Relaxed structures: PbBi2Te4 on In2Se3-tet

In the stack, the two sheets are strained by up to about 3% to share a cell.

The stack (Bi14In18Pb7Se27Te28), relaxed in r2SCAN+rVV10:
94
Lattice="11.9099 0 0 -5.955 10.3143 0 0 0 35.6575" pbc="T T F"
Se 0 -0.001 6.956
Se 3.969 0 6.959
Se 7.939 0 6.959
Se -1.985 3.436 6.959
Se 1.986 3.438 6.959
Se 5.955 3.438 6.962
Se -3.971 6.876 6.959
Se -0.001 6.877 6.958
Se 3.971 6.877 6.959
In 1.983 1.145 8.3
In 5.955 1.145 8.303
In 9.927 1.144 8.3
In 0 4.584 8.3
In 3.969 4.585 8.302
In 7.941 4.585 8.302
In -1.986 8.022 8.301
In 1.985 8.022 8.301
In 5.955 8.024 8.301
Se 0.005 2.29 10.003
Se 3.972 2.29 10.005
Se 7.94 2.292 10.006
Se -1.988 5.726 9.993
Se 1.987 5.733 9.99
Se 5.953 5.73 10.006
Se -3.972 9.166 10.01
Se -0.002 9.171 9.998
Se 3.97 9.173 10.007
In 0.009 2.284 12.513
In 3.98 2.29 12.515
In 7.936 2.291 12.517
In -1.997 5.72 12.499
In 1.994 5.733 12.496
In 5.951 5.727 12.516
In -3.974 9.165 12.522
In -0.006 9.181 12.506
In 3.971 9.18 12.519
Se -0.007 6.873 13.746
Se 0.003 0.001 13.809
Se 7.929 0.001 13.799
Se -1.973 3.429 13.783
Se 5.957 3.439 13.808
Se 1.997 3.45 13.778
Se 3.965 6.889 13.787
Se 7.94 6.863 13.795
Se -1.991 10.312 13.801
Te 5.423 1.154 17.353
Te 1.145 2.61 17.375
Te 8.8 4.113 17.368
Te 4.566 5.558 17.365
Te 0.321 7.052 17.403
Te -3.944 8.532 17.359
Te 3.723 9.991 17.357
Bi 0.308 0.167 19.018
Bi 7.963 1.641 19.011
Bi 3.719 3.116 19.015
Bi -0.544 4.584 19.03
Bi 7.116 6.063 19.016
Bi 2.871 7.54 19.026
Bi -1.397 9.021 19.022
Te 2.864 0.66 21.041
Te 10.517 2.136 21.038
Te 6.263 3.607 21.028
Te 2.011 5.079 21.03
Te -2.243 6.556 21.034
Te 5.413 8.028 21.048
Te 1.165 9.504 21.031
Pb 5.412 1.151 22.997
Pb 1.16 2.624 22.995
Pb 8.818 4.099 22.997
Pb 4.566 5.577 22.995
Pb 0.309 7.046 22.998
Pb -3.946 8.521 22.992
Pb 3.715 9.991 22.993
Te 0.31 0.171 24.941
Te 7.966 1.644 24.942
Te 3.713 3.116 24.941
Te -0.541 4.591 24.939
Te 7.115 6.063 24.942
Te 2.862 7.537 24.94
Te -1.39 9.01 24.941
Bi 2.863 0.662 26.968
Bi 10.518 2.133 26.969
Bi 6.266 3.608 26.967
Bi 2.013 5.081 26.97
Bi -2.243 6.555 26.971
Bi 5.414 8.029 26.968
Bi 1.16 9.503 26.968
Te 5.415 1.152 28.614
Te 1.16 2.625 28.613
Te 8.817 4.099 28.613
Te 4.563 5.574 28.613
Te 0.311 7.046 28.613
Te -3.945 8.52 28.613
Te 3.713 9.993 28.613
